Relaxed structures from a DFT study of Ag on Cd's site at the I2 stacking fault on (0001) in CdS (P63mc)

They can include metastable forms and reference structures, such as a clean host or a free molecule. Learned potentials proposed many of the starting structures, and made any amorphous part.

A guest at one site (AgCd95S96, charge -1), relaxed in r2SCAN:
192
Lattice="12.4917 -7.2121 0 0 14.4242 0 -2.082 -1.202 27.0713" pbc="T T T"
S 6.246 -3.605 2.541
S 10.41 -3.606 2.541
S -0.001 0 2.542
S 4.164 0 2.537
S 8.328 0 2.54
S 2.082 3.607 2.537
S 6.247 3.606 2.536
S 10.409 3.606 2.539
S 0 7.211 2.541
S 4.164 7.213 2.54
S 8.328 7.211 2.539
S 2.082 10.819 2.54
Cd 10.408 -6.01 3.383
Cd 4.164 -2.403 3.384
Cd 8.328 -2.404 3.383
Cd 2.083 1.203 3.381
Cd 6.245 1.203 3.381
Cd 10.41 1.203 3.382
Cd 0.001 4.807 3.385
Cd 4.164 4.807 3.381
Cd 8.327 4.808 3.384
Cd 2.082 8.415 3.383
Cd 6.247 8.414 3.382
Cd -0.001 12.019 3.383
S 10.407 -6.01 5.925
S 4.164 -2.403 5.927
S 8.329 -2.407 5.926
S 2.082 1.202 5.921
S 6.246 1.202 5.921
S 10.412 1.203 5.925
S 0.001 4.807 5.927
S 4.164 4.808 5.921
S 8.327 4.807 5.926
S 2.08 8.416 5.926
S 6.248 8.416 5.925
S -0.001 12.017 5.925
Cd 6.245 -3.605 6.777
Cd 10.411 -3.606 6.777
Cd 0 0 6.769
Cd 4.164 0.003 6.78
Cd 8.328 0 6.769
Cd 2.085 3.605 6.78
Cd 6.243 3.604 6.78
Cd 10.408 3.606 6.778
Cd 0.001 7.211 6.777
Cd 4.164 7.212 6.769
Cd 8.327 7.21 6.778
Cd 2.083 10.819 6.777
S 6.246 -3.602 9.317
S 10.413 -3.608 9.317
S -0.002 -0.001 9.303
S 4.164 0.007 9.311
S 8.33 -0.001 9.303
S 2.088 3.603 9.311
S 6.24 3.603 9.311
S 10.406 3.604 9.317
S 0.003 7.21 9.317
S 4.164 7.215 9.303
S 8.325 7.21 9.317
S 2.082 10.822 9.317
Cd 10.413 -6.016 10.159
Cd 4.164 -2.389 10.164
Cd 8.331 -2.398 10.159
Cd 2.081 1.201 10.196
Cd 6.247 1.201 10.196
Cd 10.407 1.196 10.159
Cd 0.013 4.801 10.164
Cd 4.164 4.809 10.196
Cd 8.315 4.801 10.164
Cd 2.089 8.414 10.159
Cd 6.239 8.414 10.159
Cd -0.003 12.026 10.159
S 10.404 -6.01 12.702
S 4.164 -2.403 12.706
S 8.33 -2.409 12.701
S 2.079 1.2 12.698
S 6.25 1.2 12.698
S 10.416 1.202 12.702
S 0.001 4.807 12.706
S 4.164 4.812 12.698
S 8.327 4.807 12.706
S 2.079 8.419 12.701
S 6.249 8.419 12.702
S -0.003 12.015 12.701
Cd 8.328 -4.808 13.533
Cd 2.08 -1.163 13.516
Cd 6.247 -1.163 13.516
Cd 10.413 -1.204 13.527
Cd 0.034 2.382 13.515
Ag 4.165 2.404 13.539
Cd 8.295 2.383 13.516
Cd 2.117 5.991 13.516
Cd 6.211 5.992 13.516
Cd 10.407 6.008 13.527
Cd 0 9.616 13.533
Cd 4.164 9.619 13.527
S 8.328 -4.808 16.088
S 2.088 -1.206 16.081
S 6.24 -1.206 16.081
S 10.402 -1.198 16.085
S -0.001 2.411 16.081
S 4.164 2.404 16.099
S 8.328 2.412 16.081
S 2.075 6.007 16.081
S 6.253 6.007 16.081
S 10.417 6.014 16.084
S 0 9.616 16.088
S 4.164 9.608 16.085
Cd 6.242 -3.602 16.906
Cd 10.415 -3.605 16.906
Cd 0.015 0.009 16.9
Cd 4.164 0.036 16.899
Cd 8.313 0.009 16.9
Cd 2.113 3.588 16.899
Cd 6.215 3.589 16.9
Cd 10.405 3.608 16.906
Cd 0.001 7.207 16.906
Cd 4.164 7.195 16.9
Cd 8.327 7.208 16.906
Cd 2.086 10.822 16.906
S 6.246 -3.608 19.467
S 10.408 -3.606 19.467
S 0.001 0 19.464
S 4.164 -0.009 19.473
S 8.327 0 19.464
S 2.074 3.611 19.473
S 6.254 3.611 19.473
S 10.411 3.607 19.467
S -0.001 7.213 19.467
S 4.164 7.211 19.464
S 8.329 7.213 19.467
S 2.082 10.816 19.467
Cd 8.328 -4.808 20.289
Cd 2.082 -1.202 20.29
Cd 6.245 -1.202 20.29
Cd 10.408 -1.201 20.288
Cd 0 2.404 20.29
Cd 4.164 2.404 20.266
Cd 8.328 2.404 20.29
Cd 2.082 6.01 20.29
Cd 6.246 6.01 20.29
Cd 10.412 6.011 20.288
Cd 0 9.616 20.29
Cd 4.164 9.614 20.288
S 8.328 -4.808 22.847
S 2.08 -1.203 22.849
S 6.248 -1.203 22.849
S 10.41 -1.202 22.846
S -0.002 2.403 22.849
S 4.164 2.404 22.835
S 8.33 2.403 22.849
S 2.082 6.012 22.849
S 6.246 6.012 22.849
S 10.41 6.01 22.846
S 0 9.616 22.847
S 4.164 9.616 22.846
Cd 6.246 -3.607 23.676
Cd 10.409 -3.605 23.676
Cd -0.001 0 23.676
Cd 4.164 0.003 23.669
Cd 8.328 0 23.677
Cd 2.085 3.605 23.669
Cd 6.243 3.604 23.667
Cd 10.41 3.607 23.676
Cd -0.001 7.212 23.676
Cd 4.164 7.213 23.677
Cd 8.329 7.212 23.677
Cd 2.082 10.818 23.676
S 6.246 -3.607 26.229
S 10.409 -3.606 26.228
S -0.001 0 26.229
S 4.164 0 26.223
S 8.328 0 26.23
S 2.082 3.606 26.224
S 6.246 3.606 26.223
S 10.41 3.606 26.229
S -0.001 7.212 26.229
S 4.164 7.212 26.23
S 8.328 7.212 26.229
S 2.082 10.817 26.228
Cd 4.164 -4.808 27.065
Cd 8.328 -4.808 27.065
Cd -2.082 -1.202 27.066
Cd 2.083 -1.202 27.061
Cd 6.245 -1.202 27.063
Cd 0.001 2.405 27.061
Cd 4.164 2.404 27.06
Cd 8.326 2.405 27.062
Cd -2.082 6.01 27.065
Cd 2.082 6.009 27.063
Cd 6.246 6.008 27.062
Cd 0 9.616 27.065

A guest at one site (AgCd95S96, charge -1), relaxed in r2SCAN:
192
Lattice="12.4917 -7.2121 0 0 14.4242 0 -2.082 -1.202 27.0713" pbc="T T T"
Cd 6.246 -3.606 0.001
Cd 10.41 -3.605 -0.001
Cd 8.328 0 0.001
Cd 6.247 3.606 -0.002
Cd 10.41 3.606 0.001
Cd 0.001 7.212 0.001
Cd 4.164 7.212 0.001
Cd 8.328 7.211 0.001
Cd 2.083 10.818 -0.001
S 6.247 -3.606 2.544
S 10.409 -3.605 2.54
S 0.001 0 2.537
S 4.164 0 2.536
S 8.329 -0.001 2.544
S 2.083 3.605 2.536
S 6.248 3.607 2.539
S 10.409 3.606 2.544
S 0.001 7.213 2.544
S 4.164 7.213 2.544
S 8.328 7.211 2.544
S 2.083 10.817 2.54
Cd 10.413 -6.01 3.389
Cd 4.163 -2.402 3.389
Cd 8.329 -2.404 3.395
Cd 2.083 1.202 3.398
Cd 6.244 1.202 3.389
Cd 10.41 1.202 3.393
Cd 0.002 4.806 3.389
Cd 4.163 4.806 3.389
Cd 8.327 4.807 3.395
Cd 2.083 8.415 3.395
Cd 6.246 8.414 3.393
Cd 0.002 12.022 3.389
S 10.413 -6.009 5.924
S 4.162 -2.403 5.924
S 8.327 -2.404 5.934
S 2.082 1.202 5.923
S 6.244 1.203 5.924
S 10.41 1.202 5.932
S 0 4.805 5.924
S 4.164 4.805 5.924
S 8.329 4.808 5.934
S 2.082 8.413 5.934
S 6.246 8.414 5.932
S 0.003 12.021 5.924
Cd 6.239 -3.602 6.778
Cd 10.414 -3.608 6.781
Cd 0.006 0.003 6.812
Cd 4.159 0.003 6.812
Cd 8.321 0.004 6.777
Cd 2.082 3.599 6.812
Cd 6.242 3.603 6.781
Cd 10.418 3.61 6.778
Cd 0 7.204 6.778
Cd 4.165 7.204 6.777
Cd 8.335 7.216 6.778
Cd 2.082 10.823 6.781
S 6.246 -3.612 9.319
S 10.41 -3.606 9.321
S 0.001 0 9.314
S 4.164 0 9.314
S 8.333 0.003 9.319
S 2.082 3.605 9.314
S 6.246 3.606 9.321
S 10.41 3.6 9.319
S -0.004 7.214 9.319
S 4.169 7.215 9.319
S 8.323 7.215 9.319
S 2.082 10.818 9.321
Cd 10.446 -6.03 10.129
Cd 4.163 -2.363 10.129
Cd 8.329 -2.405 10.137
Cd 6.21 1.182 10.129
Cd 10.41 1.202 10.148
Cd 0.036 4.787 10.129
Cd 4.129 4.787 10.128
Cd 8.328 4.808 10.137
Cd 2.082 8.415 10.137
Cd 6.246 8.414 10.148
Cd 0.001 12.061 10.129
Ag 2.084 1.202 10.178
S 10.41 -6.002 12.694
S 4.157 -2.409 12.694
S 8.319 -2.399 12.695
S 2.082 1.202 12.725
S 6.246 1.21 12.694
S 10.41 1.202 12.703
S -0.007 4.804 12.694
S 4.172 4.804 12.694
S 8.337 4.813 12.695
S 2.082 8.404 12.695
S 6.246 8.414 12.703
S 0.007 12.015 12.694
Cd 8.333 -4.806 13.517
Cd 2.082 -1.169 13.516
Cd 6.23 -1.193 13.511
Cd 10.41 -1.208 13.517
Cd 0.029 2.387 13.516
Cd 4.135 2.387 13.515
Cd 8.323 2.406 13.517
Cd 2.082 5.991 13.511
Cd 6.246 6.004 13.517
Cd 10.426 6.019 13.511
Cd 0.005 9.619 13.517
Cd 4.159 9.619 13.517
S 8.324 -4.804 16.079
S 2.082 -1.214 16.091
S 6.242 -1.2 16.076
S 10.404 -1.201 16.079
S -0.01 2.41 16.091
S 4.175 2.41 16.09
S 8.332 2.408 16.079
S 2.082 6.005 16.076
S 6.252 6.011 16.079
S 10.414 6.012 16.076
S 0.002 9.61 16.079
S 4.163 9.61 16.079
Cd 6.24 -3.603 16.903
Cd 10.405 -3.603 16.912
Cd 0.008 0.004 16.903
Cd 4.157 0.004 16.903
Cd 8.322 0.003 16.903
Cd 2.082 3.597 16.903
Cd 6.251 3.609 16.913
Cd 10.416 3.609 16.903
Cd 0 7.205 16.903
Cd 4.164 7.205 16.903
Cd 8.334 7.215 16.903
Cd 2.082 10.812 16.912
S 6.245 -3.606 19.462
S 10.407 -3.604 19.469
S 0 0 19.464
S 4.165 0 19.464
S 8.327 0.001 19.461
S 2.083 3.607 19.464
S 6.25 3.608 19.469
S 10.412 3.606 19.461
S 0 7.211 19.462
S 4.165 7.211 19.461
S 8.329 7.213 19.461
S 2.082 10.814 19.469
Cd 8.326 -4.808 20.293
Cd 2.083 -1.202 20.289
Cd 6.246 -1.202 20.292
Cd 10.409 -1.2 20.293
Cd 0 2.404 20.289
Cd 4.165 2.404 20.289
Cd 8.331 2.404 20.293
Cd 2.083 6.009 20.292
Cd 6.248 6.012 20.293
Cd 10.411 6.01 20.291
Cd -0.001 9.614 20.293
Cd 4.166 9.614 20.293
S 8.327 -4.808 22.845
S 2.083 -1.203 22.843
S 6.247 -1.202 22.844
S 10.41 -1.201 22.845
S 0 2.405 22.843
S 4.165 2.404 22.844
S 8.329 2.403 22.845
S 2.083 6.011 22.844
S 6.246 6.011 22.845
S 10.409 6.009 22.844
S 0 9.615 22.845
S 4.165 9.615 22.845
Cd 6.246 -3.606 23.681
Cd 10.41 -3.606 23.679
Cd 0.001 0 23.676
Cd 4.165 0 23.679
Cd 8.328 0 23.683
Cd 2.083 3.606 23.679
Cd 6.247 3.606 23.679
Cd 10.41 3.606 23.681
Cd 0.001 7.211 23.681
Cd 4.164 7.212 23.683
Cd 8.328 7.212 23.681
Cd 2.083 10.818 23.679
S 6.246 -3.606 26.228
S 10.41 -3.605 26.226
S 0.001 0 26.223
S 4.165 0 26.226
S 8.328 0 26.23
S 2.083 3.607 26.226
S 6.247 3.607 26.227
S 10.41 3.605 26.228
S 0.001 7.211 26.228
S 4.164 7.212 26.23
S 8.328 7.212 26.228
S 2.083 10.817 26.226
Cd -2.08 -1.201 27.069
Cd 2.082 -1.202 27.067
Cd 0.001 2.403 27.067

A guest at one site (AgCd95S96, charge -1), relaxed in r2SCAN:
192
Lattice="12.4917 -7.2121 0 0 14.4242 0 -2.082 -1.202 27.0713" pbc="T T T"
S 6.247 -3.606 2.541
S 10.41 -3.605 2.541
S 0.001 0 2.535
S 4.165 0 2.536
S 8.329 0 2.54
S 2.083 3.606 2.536
S 6.246 3.606 2.542
S 10.409 3.606 2.54
S 0.001 7.213 2.541
S 4.164 7.212 2.54
S 8.328 7.211 2.541
S 2.083 10.818 2.541
Cd 10.411 -6.011 3.373
Cd 4.165 -2.403 3.375
Cd 8.329 -2.404 3.377
Cd 2.083 1.202 3.371
Cd 6.246 1.201 3.375
Cd 10.41 1.202 3.377
Cd 0.002 4.808 3.375
Cd 4.163 4.808 3.375
Cd 8.328 4.808 3.378
Cd 2.083 8.414 3.377
Cd 6.246 8.414 3.377
Cd 0 12.021 3.373
S 10.41 -6.01 5.92
S 4.165 -2.404 5.923
S 8.328 -2.403 5.925
S 2.083 1.202 5.919
S 6.247 1.201 5.922
S 10.409 1.201 5.924
S 0.001 4.809 5.923
S 4.164 4.809 5.923
S 8.328 4.808 5.925
S 2.084 8.413 5.925
S 6.245 8.413 5.924
S 0 12.02 5.92
Cd 6.247 -3.607 6.766
Cd 10.411 -3.607 6.765
Cd 0.001 0 6.764
Cd 4.164 0.001 6.765
Cd 8.328 0 6.772
Cd 2.083 3.605 6.765
Cd 6.244 3.605 6.766
Cd 10.411 3.606 6.766
Cd 0 7.213 6.766
Cd 4.165 7.211 6.772
Cd 8.329 7.213 6.766
Cd 2.082 10.818 6.765
S 6.25 -3.608 9.309
S 10.41 -3.607 9.307
S 0.001 0 9.304
S 4.164 0 9.307
S 8.328 0 9.315
S 2.082 3.605 9.307
S 6.242 3.603 9.308
S 10.411 3.606 9.307
S 0 7.217 9.309
S 4.164 7.212 9.315
S 8.329 7.212 9.307
S 2.082 10.819 9.307
Cd 10.413 -6.011 10.161
Cd 4.166 -2.405 10.151
Cd 8.331 -2.406 10.161
Cd 2.08 1.201 10.161
Cd 6.243 1.201 10.161
Cd 10.411 1.205 10.161
Cd 0.001 4.81 10.151
Cd 4.162 4.806 10.161
Cd 8.326 4.807 10.151
Cd 2.082 8.417 10.16
Cd 6.249 8.413 10.161
Cd 0.001 12.023 10.161
S 10.416 -6.013 12.693
S 4.168 -2.406 12.686
S 8.332 -2.407 12.701
S 2.077 1.199 12.693
S 6.242 1.2 12.701
S 10.411 1.206 12.701
S 0 4.812 12.686
S 4.16 4.805 12.701
S 8.324 4.806 12.686
S 2.082 8.419 12.701
S 6.25 8.412 12.701
S 0 12.026 12.693
Cd 6.244 -1.208 13.546
Cd 10.417 -1.201 13.546
Cd 8.324 2.409 13.546
Cd 2.076 6.011 13.546
Cd 6.249 6.004 13.546
Cd 4.168 9.622 13.546
Cd 8.342 -4.816 13.552
Cd 2.083 -1.203 13.58
Cd 0 2.405 13.579
Cd 4.15 2.396 13.552
Cd 10.409 6.009 13.579
Cd 0 9.632 13.552
S 8.331 -4.81 16.094
S 2.086 -1.204 16.081
S 6.253 -1.202 16.088
S 10.407 -1.197 16.089
S 0.001 2.409 16.081
S 4.162 2.402 16.094
S 8.325 2.398 16.088
S 2.086 6.015 16.088
S 6.24 6.01 16.088
S 10.406 6.007 16.08
S 0.001 9.619 16.094
S 4.168 9.611 16.089
Cd 6.249 -3.608 16.915
Cd 10.446 -3.624 16.904
Ag -0.001 0 16.918
Cd 4.131 -0.022 16.904
Cd 8.328 0 16.922
Cd 2.047 3.588 16.904
Cd 6.244 3.604 16.915
Cd 10.408 3.646 16.904
Cd 0.001 7.215 16.915
Cd 4.164 7.212 16.922
Cd 8.362 7.19 16.904
Cd 2.085 10.858 16.904
S 6.25 -3.608 19.472
S 10.416 -3.603 19.468
S 0.001 0 19.48
S 4.164 -0.006 19.468
S 8.328 0 19.476
S 2.077 3.609 19.468
S 6.243 3.604 19.472
S 10.405 3.609 19.468
S 0.001 7.216 19.472
S 4.164 7.212 19.476
S 8.329 7.206 19.468
S 2.088 10.821 19.468
Cd 8.34 -4.815 20.28
Cd 2.05 -1.183 20.282
Cd 6.24 -1.202 20.29
Cd 10.413 -1.208 20.29
Cd 0.001 2.366 20.282
Cd 4.153 2.397 20.279
Cd 8.332 2.409 20.29
Cd 2.08 6.004 20.29
Cd 6.252 6.01 20.29
Cd 10.443 6.029 20.282
Cd 0.001 9.63 20.279
Cd 4.161 9.621 20.29
S 8.329 -4.808 22.845
S 4.164 2.404 22.844
S 0.001 9.616 22.845
S 2.09 -1.206 22.856
S 6.248 -1.203 22.851
S 10.41 -1.201 22.851
S 0.001 2.412 22.856
S 8.328 2.403 22.851
S 2.083 6.011 22.851
S 6.245 6.01 22.851
S 10.403 6.006 22.856
S 4.165 9.615 22.85
Cd 6.249 -3.607 23.671
Cd 10.41 -3.607 23.673
Cd 0.001 0 23.651
Cd 4.164 0.001 23.673
Cd 8.328 0 23.673
Cd 2.083 3.605 23.673
Cd 6.244 3.605 23.671
Cd 10.411 3.606 23.673
Cd 0.001 7.214 23.671
Cd 4.165 7.212 23.673
Cd 8.329 7.213 23.673
Cd 2.082 10.818 23.673
S 6.246 -3.606 26.229
S 10.409 -3.605 26.231
S 0.001 0 26.219
S 4.166 0.001 26.231
S 8.329 0 26.23
S 2.084 3.607 26.231
S 6.246 3.606 26.229
S 10.41 3.604 26.231
S 0 7.212 26.229
S 4.164 7.212 26.23
S 8.326 7.213 26.231
S 2.082 10.816 26.231
Cd 4.165 -4.808 27.059
Cd 8.328 -4.808 27.06
Cd -2.079 -1.2 27.051
Cd 2.08 -1.201 27.052
Cd 6.246 -1.203 27.058
Cd 0.001 2.401 27.052
Cd 4.165 2.404 27.061
Cd 8.328 2.404 27.059
Cd -2.081 6.01 27.059
Cd 2.082 6.01 27.058
Cd 6.246 6.009 27.059
Cd 0.001 9.615 27.06

A guest at one site (AgCd95S96, charge -1), relaxed in r2SCAN:
192
Lattice="12.4917 -7.2121 0 0 14.4242 0 -2.082 -1.202 27.0713" pbc="T T T"
S 6.248 -3.607 2.545
S 10.411 -3.606 2.539
S 8.33 0 2.545
S 6.247 3.606 2.539
S 10.409 3.605 2.545
S 0 7.214 2.545
S 4.165 7.214 2.545
S 8.327 7.212 2.545
S 2.083 10.818 2.539
S -0.008 -0.005 2.554
S 4.173 -0.005 2.554
S 2.083 3.616 2.554
Cd 2.083 1.202 3.344
Cd 10.41 -6.009 3.369
Cd 4.164 -2.405 3.369
Cd 8.33 -2.405 3.365
Cd 6.247 1.203 3.369
Cd 10.41 1.202 3.367
Cd 0 4.808 3.369
Cd 4.166 4.808 3.369
Cd 8.326 4.807 3.365
Cd 2.083 8.416 3.365
Cd 6.246 8.414 3.367
Cd 0.002 12.019 3.369
S 10.408 -6.008 5.927
S 4.165 -2.407 5.927
S 8.328 -2.404 5.923
S 2.083 1.202 5.913
S 6.249 1.204 5.927
S 10.41 1.202 5.925
S -0.001 4.81 5.927
S 4.167 4.809 5.927
S 8.328 4.808 5.923
S 2.083 8.414 5.923
S 6.246 8.414 5.925
S 0.001 12.018 5.927
Cd 0.004 0.002 6.745
Cd 4.162 0.002 6.746
Cd 2.083 3.603 6.746
Cd 6.248 -3.606 6.755
Cd 10.41 -3.605 6.756
Cd 8.329 0 6.754
Cd 6.247 3.607 6.756
Cd 10.409 3.606 6.754
Cd 0.001 7.213 6.755
Cd 4.164 7.213 6.754
Cd 8.328 7.211 6.754
Cd 2.083 10.817 6.756
S 6.248 -3.606 9.307
S 10.411 -3.605 9.308
S 0.001 0 9.3
S 4.165 0 9.301
S 8.329 0 9.307
S 2.082 3.607 9.301
S 6.246 3.606 9.309
S 10.409 3.606 9.307
S 0.001 7.214 9.307
S 4.164 7.213 9.307
S 8.328 7.211 9.307
S 2.083 10.818 9.308
Cd 10.412 -6.011 10.137
Cd 4.166 -2.403 10.139
Cd 8.329 -2.404 10.143
Cd 2.083 1.202 10.136
Cd 6.245 1.201 10.14
Cd 10.41 1.203 10.142
Cd 0.002 4.809 10.139
Cd 4.163 4.808 10.14
Cd 8.328 4.808 10.142
Cd 2.083 8.415 10.143
Cd 6.247 8.414 10.142
Cd 0 12.022 10.137
S 10.41 -6.01 12.685
S 4.166 -2.404 12.688
S 8.33 -2.403 12.691
S 2.083 1.202 12.684
S 6.246 1.201 12.689
S 10.409 1.203 12.69
S 0.001 4.81 12.688
S 4.163 4.809 12.689
S 8.327 4.807 12.69
S 2.084 8.415 12.691
S 6.247 8.413 12.69
S 0.001 12.02 12.685
Cd 8.329 -4.809 13.533
Cd 2.083 -1.201 13.53
Cd 6.247 -1.203 13.537
Cd 10.412 -1.201 13.536
Cd 0.001 2.404 13.53
Cd 4.164 2.404 13.532
Cd 8.327 2.404 13.536
Cd 2.082 6.011 13.537
Cd 6.245 6.009 13.536
Cd 10.411 6.01 13.532
Cd 0.001 9.617 13.533
Cd 4.166 9.617 13.536
S 8.328 -4.808 16.076
S 2.082 -1.202 16.071
S 6.247 -1.203 16.08
S 10.411 -1.201 16.079
S 0.001 2.404 16.071
S 4.165 2.404 16.075
S 8.327 2.404 16.079
S 2.082 6.011 16.08
S 6.245 6.009 16.079
S 10.41 6.01 16.072
S 0.001 9.616 16.076
S 4.166 9.616 16.079
Cd 6.248 -3.607 16.934
Cd 10.412 -3.608 16.928
Cd 0.001 0 16.935
Cd 4.162 0 16.928
Cd 8.328 0 16.933
Cd 2.081 3.604 16.928
Cd 6.245 3.605 16.934
Cd 10.411 3.608 16.928
Cd 0.001 7.214 16.934
Cd 4.164 7.212 16.933
Cd 8.33 7.212 16.928
Cd 2.082 10.821 16.928
S 6.246 -3.606 19.474
S 10.41 -3.608 19.463
S 0 0 19.46
S 4.162 0.001 19.463
S 8.328 0 19.472
S 2.083 3.604 19.463
S 6.246 3.606 19.474
S 10.412 3.607 19.463
S 0 7.212 19.474
S 4.164 7.212 19.472
S 8.33 7.213 19.463
S 2.08 10.819 19.463
Cd 8.333 -4.811 20.321
Cd 2.076 -1.198 20.349
Cd 6.239 -1.198 20.317
Cd 10.41 -1.21 20.317
Cd 0 2.397 20.349
Cd 4.16 2.401 20.321
Cd 8.335 2.408 20.317
Cd 2.082 6.002 20.317
Cd 6.253 6.014 20.317
Cd 10.416 6.013 20.349
Cd 0 9.622 20.321
Cd 4.157 9.62 20.317
S 8.33 -4.809 22.862
S 2.08 -1.201 22.851
S 6.251 -1.2 22.859
S 10.406 -1.198 22.859
S 0 2.403 22.851
S 4.163 2.403 22.862
S 8.327 2.398 22.859
S 2.086 6.014 22.859
S 6.24 6.012 22.859
S 10.41 6.01 22.85
S 0 9.618 22.862
S 4.165 9.611 22.859
Cd 6.248 -3.607 23.678
Cd 10.447 -3.626 23.669
Ag -0.002 0 23.717
Cd 4.127 -0.022 23.669
Cd 8.328 0 23.689
Cd 2.045 3.586 23.669
Cd 6.245 3.605 23.679
Cd 10.409 3.648 23.669
Cd 0 7.214 23.679
Cd 4.164 7.213 23.689
Cd 8.364 7.19 23.669
Cd 2.083 10.861 23.669
S 6.25 -3.608 26.236
S 10.416 -3.603 26.233
S 4.164 -0.006 26.233
S 8.328 0 26.243
S 2.077 3.609 26.233
S 6.243 3.604 26.236
S 10.405 3.609 26.233
S 0 7.217 26.236
S 4.164 7.212 26.243
S 8.329 7.206 26.233
S 2.087 10.822 26.233
S 0 0 26.265
Cd 8.34 -4.815 27.046
Cd 4.153 2.397 27.045
Cd 0 9.63 27.046
Cd 4.161 -4.803 27.055
Cd -2.054 -1.186 27.052
Cd 2.054 -1.185 27.053
Cd 6.24 -1.202 27.056
Cd 0.001 2.372 27.052
Cd 8.332 2.409 27.056
Cd -2.079 6.005 27.055
Cd 2.079 6.005 27.056
Cd 6.253 6.011 27.056
